Relaxed structures: Pm-3m TbHg(100) on Fm-3m NaCl(100)

9 cells of TbHg(100) on 8 of NaCl(100), with [001] along [001]; the film is strained by +0.2% and +0.2% in the plane and −0.1% along its normal. The learned potential PET-MAD placed the film on the substrate, for up to three pairs of terminations. DFT then relaxed up to 6 Å on each side of the interface, with the rest of the substrate held and the rest of the film rigid, and the same atoms of each slab alone.

The interface (56 Cl, 36 Hg, 56 Na and 36 Tb atoms), relaxed in r2SCAN+rVV10:
184
Lattice="7.8509 7.8509 0 -7.8509 7.8509 0 0 0 46.08" pbc="T T F"
Cl -1.96 1.96 6.816
Cl -5.885 5.886 6.816
Cl -1.96 5.886 6.816
Cl 1.966 5.886 6.816
Cl -5.885 9.811 6.816
Cl -1.96 9.811 6.816
Cl 1.966 9.811 6.816
Cl -1.96 13.737 6.816
Na -3.922 3.925 6.922
Na 0.003 3.925 6.922
Na 0.003 7.85 6.922
Na 3.929 7.85 6.922
Na -7.848 7.85 6.922
Na -3.922 7.85 6.922
Na -3.922 11.775 6.922
Na 0.003 11.775 6.922
Na -1.952 1.968 9.63
Na -5.877 5.893 9.63
Na -1.952 5.893 9.63
Na 1.974 5.893 9.63
Na -5.877 9.819 9.63
Na -1.952 9.819 9.63
Na 1.974 9.819 9.63
Na -1.952 13.744 9.63
Cl -3.923 3.925 9.661
Cl 0.002 3.925 9.661
Cl -7.848 7.85 9.661
Cl -3.923 7.85 9.661
Cl 0.003 7.85 9.661
Cl 3.928 7.85 9.661
Cl -3.923 11.776 9.661
Cl 0.003 11.776 9.661
Na 0 0 12.428
Cl -1.963 1.963 12.428
Cl 1.963 1.963 12.428
Na -3.925 3.926 12.428
Na 0 3.926 12.428
Na 3.926 3.926 12.428
Cl -5.888 5.888 12.428
Cl -1.963 5.888 12.428
Cl 1.963 5.888 12.428
Cl 5.888 5.888 12.428
Na -3.925 7.851 12.428
Na 0 7.851 12.428
Na 3.925 7.851 12.428
Cl -1.963 9.814 12.428
Cl 1.963 9.814 12.428
Na 0 11.776 12.428
Cl 0 0 15.204
Na -1.963 1.963 15.204
Na 1.963 1.963 15.204
Cl -3.925 3.926 15.204
Cl 0 3.926 15.204
Cl 3.926 3.926 15.204
Na -5.888 5.888 15.204
Na -1.963 5.888 15.204
Na 1.963 5.888 15.204
Na 5.888 5.888 15.204
Cl -3.925 7.851 15.204
Cl 0 7.851 15.204
Cl 3.925 7.851 15.204
Na -1.963 9.814 15.204
Na 1.963 9.814 15.204
Cl 0 11.776 15.204
Na 0 0 17.98
Cl -1.963 1.963 17.98
Cl 1.963 1.963 17.98
Na -3.925 3.926 17.98
Na 0 3.926 17.98
Na 3.926 3.926 17.98
Cl -5.888 5.888 17.98
Cl -1.963 5.888 17.98
Cl 1.963 5.888 17.98
Cl 5.888 5.888 17.98
Na -3.925 7.851 17.98
Na 0 7.851 17.98
Na 3.925 7.851 17.98
Cl -1.963 9.814 17.98
Cl 1.963 9.814 17.98
Na 0 11.776 17.98
Cl -0.006 0.04 20.729
Cl -3.917 3.92 20.738
Na -5.89 5.892 20.734
Cl -0.004 7.801 20.729
Cl 3.934 7.806 20.75
Cl -3.914 7.887 20.748
Na 1.961 9.802 20.739
Cl -0.012 11.772 20.736
Na 1.966 1.993 20.763
Na 1.966 5.847 20.762
Na -1.99 5.877 20.771
Na -1.927 9.805 20.797
Na 5.861 9.815 20.772
Na -1.927 13.738 20.797
Cl -0.021 3.92 20.9
Cl -3.891 11.771 20.88
Na 0.041 0.091 23.443
Na 0.044 7.735 23.441
Cl 1.941 9.777 23.44
Cl 1.942 13.757 23.428
Na 3.891 7.767 23.499
Na -3.956 7.911 23.498
Na 0.072 11.766 23.517
Na 3.852 11.765 23.512
Cl 1.992 5.905 23.596
Cl -2.124 5.975 23.633
Cl 5.723 9.701 23.635
Cl -5.858 9.769 23.595
Cl -1.757 9.721 23.702
Na -3.848 11.763 23.75
Cl -1.759 13.807 23.706
Na -0.082 3.91 23.882
Tb -2.868 6.109 26.474
Tb 2.061 6.083 26.471
Tb -0.613 9.432 26.543
Tb 4.985 9.544 26.476
Tb -5.79 9.57 26.471
Tb -0.616 14.073 26.544
Tb 2.157 11.747 26.868
Tb -3.18 11.751 27.247
Tb -0.412 3.901 27.373
Hg -5.655 6.769 27.844
Hg 2.193 8.881 27.845
Hg 4.644 6.855 27.964
Hg -3.204 8.79 27.971
Hg -0.419 0.947 28.11
Hg -0.42 6.851 28.106
Hg -0.399 11.752 28.533
Hg -3.203 3.898 28.613
Hg 2.18 3.898 28.796
Tb -3.102 6.563 30.181
Tb 2.154 6.584 30.181
Tb -5.696 9.059 30.183
Tb -0.456 9.095 30.207
Tb 4.748 9.079 30.177
Tb -0.456 14.399 30.21
Tb 2.129 11.747 30.32
Tb -0.528 3.894 30.389
Tb -3.006 11.743 30.371
Hg -0.469 1.278 32.04
Hg -3.086 3.895 32.04
Hg 2.148 3.895 32.04
Hg -5.703 6.512 32.04
Hg -0.469 6.512 32.04
Hg 4.765 6.512 32.04
Hg -3.086 9.129 32.04
Hg 2.148 9.129 32.04
Hg -0.469 11.746 32.04
Tb -0.469 3.895 33.885
Tb -3.086 6.512 33.885
Tb 2.148 6.512 33.885
Tb -5.703 9.129 33.885
Tb -0.469 9.129 33.885
Tb 4.765 9.129 33.885
Tb -3.086 11.746 33.885
Tb 2.148 11.746 33.885
Tb -0.469 14.363 33.885
Hg -0.47 1.285 35.724
Hg -3.087 3.902 35.724
Hg 2.147 3.902 35.724
Hg -5.704 6.519 35.724
Hg -0.47 6.519 35.724
Hg 4.764 6.519 35.724
Hg -3.087 9.136 35.724
Hg 2.147 9.136 35.724
Hg -0.47 11.752 35.724
Tb -0.469 3.889 37.602
Tb -3.086 6.506 37.602
Tb 2.148 6.506 37.602
Tb -5.703 9.123 37.602
Tb -0.469 9.123 37.602
Tb 4.765 9.123 37.602
Tb -3.086 11.74 37.602
Tb 2.148 11.74 37.602
Tb -0.469 14.357 37.602
Hg -0.472 1.27 39.247
Hg -3.089 3.887 39.247
Hg 2.145 3.887 39.247
Hg -5.706 6.504 39.247
Hg -0.473 6.504 39.247
Hg 4.761 6.504 39.247
Hg -3.089 9.121 39.247
Hg 2.144 9.121 39.247
Hg -0.473 11.738 39.247

The strained slab of Pm-3m TbHg(100) alone (36 Hg and 36 Tb atoms), relaxed in r2SCAN+rVV10:
72
Lattice="7.8509 7.8509 0 -7.8509 7.8509 0 0 0 25.92" pbc="T T F"
Tb -0.463 3.881 6.77
Tb -3.08 6.498 6.77
Tb 2.154 6.497 6.77
Tb -5.697 9.115 6.77
Tb -0.463 9.115 6.77
Tb 4.771 9.114 6.77
Tb -3.08 11.732 6.77
Tb 2.154 11.732 6.77
Tb -0.463 14.348 6.77
Hg -0.463 1.264 8.311
Hg -3.08 3.881 8.311
Hg 2.154 3.881 8.311
Hg -5.697 6.498 8.311
Hg -0.463 6.498 8.311
Hg 4.771 6.498 8.311
Hg -3.08 9.115 8.311
Hg 2.154 9.114 8.311
Hg -0.463 11.732 8.311
Tb -0.464 3.881 10.293
Tb -3.081 6.498 10.293
Tb 2.153 6.498 10.293
Tb -5.698 9.115 10.293
Tb -0.464 9.115 10.293
Tb 4.77 9.115 10.293
Tb -3.081 11.732 10.293
Tb 2.153 11.732 10.293
Tb -0.464 14.349 10.293
Hg -0.464 1.264 12.072
Hg -3.081 3.881 12.072
Hg 2.153 3.881 12.072
Hg -5.698 6.498 12.072
Hg -0.464 6.498 12.072
Hg 4.77 6.498 12.072
Hg -3.081 9.115 12.072
Hg 2.153 9.115 12.072
Hg -0.464 11.732 12.072
Tb -0.464 3.881 13.916
Tb -3.081 6.498 13.916
Tb 2.153 6.498 13.916
Tb -5.698 9.115 13.916
Tb -0.464 9.115 13.916
Tb 4.77 9.115 13.916
Tb -3.081 11.732 13.916
Tb 2.153 11.732 13.916
Tb -0.464 14.349 13.916
Hg -0.465 1.27 15.755
Hg -3.082 3.887 15.755
Hg 2.152 3.887 15.755
Hg -5.699 6.504 15.755
Hg -0.465 6.504 15.755
Hg 4.769 6.504 15.755
Hg -3.082 9.121 15.755
Hg 2.152 9.121 15.755
Hg -0.465 11.738 15.755
Tb -0.464 3.875 17.633
Tb -3.081 6.492 17.633
Tb 2.153 6.492 17.633
Tb -5.698 9.109 17.633
Tb -0.464 9.109 17.633
Tb 4.77 9.109 17.633
Tb -3.081 11.726 17.633
Tb 2.153 11.726 17.633
Tb -0.464 14.343 17.633
Hg -0.467 1.256 19.278
Hg -3.084 3.873 19.278
Hg 2.15 3.873 19.278
Hg -5.701 6.49 19.278
Hg -0.467 6.49 19.278
Hg 4.767 6.49 19.278
Hg -3.084 9.107 19.278
Hg 2.15 9.107 19.278
Hg -0.467 11.724 19.278

The interface (56 Cl, 36 Hg, 56 Na and 36 Tb atoms), relaxed in r2SCAN+rVV10:
184
Lattice="7.8509 7.8509 0 -7.8509 7.8509 0 0 0 46.08" pbc="T T F"
Cl -1.96 1.96 6.791
Cl -5.885 5.886 6.791
Cl -1.96 5.886 6.791
Cl 1.966 5.886 6.791
Cl -5.885 9.811 6.791
Cl -1.96 9.811 6.791
Cl 1.966 9.811 6.791
Cl -1.96 13.737 6.791
Na -3.922 3.925 6.897
Na 0.003 3.925 6.897
Na 0.003 7.85 6.897
Na 3.929 7.85 6.897
Na -7.848 7.85 6.897
Na -3.922 7.85 6.897
Na -3.922 11.775 6.897
Na 0.003 11.775 6.897
Na -1.952 1.968 9.605
Cl -3.923 3.925 9.636
Cl 0.002 3.925 9.636
Na -5.877 5.893 9.605
Na -1.952 5.893 9.605
Na 1.974 5.893 9.605
Cl -7.848 7.85 9.636
Cl -3.923 7.85 9.636
Cl 0.003 7.85 9.636
Cl 3.928 7.85 9.636
Na -5.877 9.819 9.605
Na -1.952 9.819 9.605
Na 1.974 9.819 9.605
Cl -3.923 11.776 9.636
Cl 0.003 11.776 9.636
Na -1.952 13.744 9.605
Na 0 0 12.403
Cl -1.963 1.963 12.403
Cl 1.963 1.963 12.403
Na -3.925 3.926 12.403
Na 0 3.926 12.403
Na 3.926 3.926 12.403
Cl -5.888 5.888 12.403
Cl -1.963 5.888 12.403
Cl 1.963 5.888 12.403
Cl 5.888 5.888 12.403
Na -3.925 7.851 12.403
Na 0 7.851 12.403
Na 3.925 7.851 12.403
Cl -1.963 9.814 12.403
Cl 1.963 9.814 12.403
Na 0 11.776 12.403
Cl 0 0 15.179
Na -1.963 1.963 15.179
Na 1.963 1.963 15.179
Cl -3.925 3.926 15.179
Cl 0 3.926 15.179
Cl 3.926 3.926 15.179
Na -5.888 5.888 15.179
Na -1.963 5.888 15.179
Na 1.963 5.888 15.179
Na 5.888 5.888 15.179
Cl -3.925 7.851 15.179
Cl 0 7.851 15.179
Cl 3.925 7.851 15.179
Na -1.963 9.814 15.179
Na 1.963 9.814 15.179
Cl 0 11.776 15.179
Na 0 0 17.954
Cl -1.963 1.963 17.954
Cl 1.963 1.963 17.954
Na -3.925 3.926 17.954
Na 0 3.926 17.954
Na 3.926 3.926 17.954
Cl -5.888 5.888 17.954
Cl -1.963 5.888 17.954
Cl 1.963 5.888 17.954
Cl 5.888 5.888 17.954
Na -3.925 7.851 17.954
Na 0 7.851 17.954
Na 3.925 7.851 17.954
Cl -1.963 9.814 17.954
Cl 1.963 9.814 17.954
Na 0 11.776 17.954
Na 1.965 1.963 20.712
Cl -3.92 3.929 20.748
Cl 0.007 3.921 20.743
Na -1.953 5.882 20.745
Cl -0.001 7.849 20.748
Cl -7.842 7.85 20.742
Cl -3.922 7.85 20.738
Na -1.95 9.814 20.735
Cl -3.921 11.77 20.741
Cl 0.002 11.777 20.747
Na 1.965 13.73 20.736
Na 1.968 5.894 20.752
Na 5.89 5.89 20.752
Cl 3.931 7.848 20.752
Na 1.97 9.81 20.759
Na 5.885 9.812 20.753
Cl -1.957 1.961 23.55
Na -3.917 3.928 23.525
Na 0.012 3.918 23.503
Cl -5.88 5.884 23.543
Cl 1.969 5.887 23.549
Na -7.841 7.85 23.493
Na -3.916 7.847 23.472
Na 0.004 7.848 23.523
Na 3.934 7.847 23.547
Cl -5.878 9.808 23.504
Cl -1.953 9.81 23.541
Cl 1.969 9.813 23.544
Na -3.919 11.771 23.491
Na 0.005 11.777 23.52
Cl -1.952 5.883 23.553
Cl -1.956 13.738 23.555
Hg 1.647 2.254 26.532
Hg -1.014 4.917 26.611
Hg 1.65 7.484 26.602
Hg -1.01 10.106 26.56
Hg 4.268 10.105 26.601
Hg 1.649 12.766 26.565
Hg 4.271 4.915 26.666
Hg -3.585 7.485 26.717
Hg 6.84 7.482 26.662
Tb 1.621 10.132 28.216
Tb -0.952 2.284 28.263
Tb -3.617 4.848 28.344
Tb 1.617 4.854 28.266
Tb -6.234 7.518 28.312
Tb -0.946 7.52 28.34
Tb -3.613 10.135 28.31
Tb -0.945 12.698 28.306
Tb 4.234 7.521 28.375
Hg 1.628 2.276 30.224
Hg -0.972 4.877 30.203
Hg 4.247 4.878 30.196
Hg -3.603 7.509 30.191
Hg 1.63 7.51 30.204
Hg 6.878 7.51 30.197
Hg -0.971 10.125 30.214
Hg 4.247 10.125 30.205
Hg 1.63 12.726 30.214
Tb -0.982 2.27 31.997
Tb -3.599 4.887 31.997
Tb 1.635 4.887 31.997
Tb -6.216 7.504 31.997
Tb -0.982 7.504 31.997
Tb 4.252 7.504 31.997
Tb -3.599 10.121 31.997
Tb 1.635 10.121 31.997
Tb -0.982 12.738 31.997
Hg 1.635 2.27 33.841
Hg -0.982 4.887 33.841
Hg 4.252 4.887 33.841
Hg -3.599 7.504 33.841
Hg 1.635 7.504 33.841
Hg 6.869 7.504 33.841
Hg -0.982 10.121 33.841
Hg 4.252 10.121 33.841
Hg 1.635 12.738 33.841
Tb -0.98 2.265 35.644
Tb -3.597 4.882 35.644
Tb 1.636 4.882 35.644
Tb -6.214 7.499 35.644
Tb -0.98 7.499 35.644
Tb 4.253 7.499 35.644
Tb -3.598 10.116 35.644
Tb 1.637 10.116 35.644
Tb -0.98 12.733 35.644
Hg 1.633 2.27 37.615
Hg -0.984 4.887 37.615
Hg 4.25 4.887 37.615
Hg -3.601 7.504 37.615
Hg 1.633 7.504 37.615
Hg 6.867 7.504 37.615
Hg -0.984 10.121 37.615
Hg 4.25 10.121 37.615
Hg 1.633 12.738 37.615
Tb -0.98 2.264 39.27
Tb -3.597 4.881 39.27
Tb 1.637 4.881 39.27
Tb -6.213 7.498 39.27
Tb -0.979 7.498 39.27
Tb 4.254 7.498 39.27
Tb -3.596 10.115 39.27
Tb 1.638 10.115 39.27
Tb -0.98 12.732 39.27

The strained slab of Pm-3m TbHg(100) alone (36 Hg and 36 Tb atoms), relaxed in r2SCAN+rVV10:
72
Lattice="7.8509 7.8509 0 -7.8509 7.8509 0 0 0 25.92" pbc="T T F"
Hg 1.638 2.268 6.618
Hg -0.979 4.885 6.618
Hg 4.255 4.885 6.618
Hg -3.596 7.502 6.618
Hg 1.638 7.502 6.618
Hg 6.872 7.502 6.618
Hg -0.979 10.119 6.618
Hg 4.255 10.119 6.618
Hg 1.638 12.736 6.618
Tb -0.978 2.268 8.304
Tb -3.595 4.885 8.304
Tb 1.639 4.885 8.304
Tb -6.212 7.502 8.304
Tb -0.978 7.502 8.304
Tb 4.256 7.502 8.304
Tb -3.595 10.119 8.304
Tb 1.639 10.119 8.304
Tb -0.978 12.736 8.304
Hg 1.637 2.274 10.191
Hg -0.98 4.891 10.191
Hg 4.254 4.891 10.191
Hg -3.597 7.508 10.191
Hg 1.637 7.508 10.191
Hg 6.871 7.508 10.191
Hg -0.98 10.125 10.191
Hg 4.254 10.125 10.191
Hg 1.637 12.742 10.191
Tb -0.979 2.272 12.002
Tb -3.596 4.889 12.002
Tb 1.638 4.889 12.002
Tb -6.213 7.506 12.002
Tb -0.979 7.506 12.002
Tb 4.255 7.506 12.002
Tb -3.596 10.123 12.002
Tb 1.638 10.123 12.002
Tb -0.979 12.74 12.002
Hg 1.638 2.272 13.846
Hg -0.979 4.889 13.846
Hg 4.255 4.889 13.846
Hg -3.596 7.506 13.846
Hg 1.638 7.506 13.846
Hg 6.872 7.506 13.846
Hg -0.979 10.123 13.846
Hg 4.255 10.123 13.846
Hg 1.638 12.74 13.846
Tb -0.978 2.268 15.649
Tb -3.595 4.885 15.649
Tb 1.639 4.885 15.649
Tb -6.211 7.502 15.649
Tb -0.978 7.502 15.649
Tb 4.256 7.502 15.649
Tb -3.595 10.118 15.649
Tb 1.639 10.118 15.649
Tb -0.978 12.735 15.649
Hg 1.636 2.273 17.62
Hg -0.981 4.89 17.62
Hg 4.253 4.89 17.62
Hg -3.598 7.507 17.62
Hg 1.636 7.507 17.62
Hg 6.87 7.507 17.62
Hg -0.981 10.124 17.62
Hg 4.253 10.123 17.62
Hg 1.636 12.741 17.62
Tb -0.977 2.267 19.275
Tb -3.594 4.884 19.275
Tb 1.64 4.883 19.275
Tb -6.21 7.5 19.275
Tb -0.977 7.5 19.275
Tb 4.257 7.5 19.275
Tb -3.594 10.117 19.275
Tb 1.64 10.117 19.275
Tb -0.977 12.734 19.275
